Relaxed point defects in La2Ce3N6 (C2/m)

Each is one defect in a periodic cell, named by the atoms that it adds and removes. Nearby atoms may have rearranged, and its site needn't be the most stable one. Unless it was free, the lattice is the bulk crystal's, which may come from another functional.

One interstitial He atom (Ce6HeLa4N12), relaxed in r2SCAN with the lattice free:
23
Lattice="6.3178 0 -0.0007 7.374 5.4106 5.976 7.374 -5.4106 5.976" pbc="T T T"
N 7.087 0 1.828
Ce 8.425 -1.776 3.058
Ce 5.26 0 3.053
Ce 8.425 1.776 3.058
N 9.323 -3.343 4.344
N 6.162 -2.074 4.344
N 9.764 0 4.291
N 6.162 2.074 4.344
N 9.323 3.343 4.344
La 13.692 -3.584 6.049
La 10.533 -1.835 6.049
He 13.692 0 6.047
La 10.533 1.835 6.049
La 13.692 3.584 6.049
N 11.743 -3.342 7.753
N 14.904 -2.074 7.754
N 11.302 0 7.806
N 14.904 2.074 7.754
N 11.743 3.342 7.753
Ce 12.641 -1.776 9.04
Ce 15.806 0 9.045
Ce 12.641 1.776 9.04
N 13.978 0 10.269
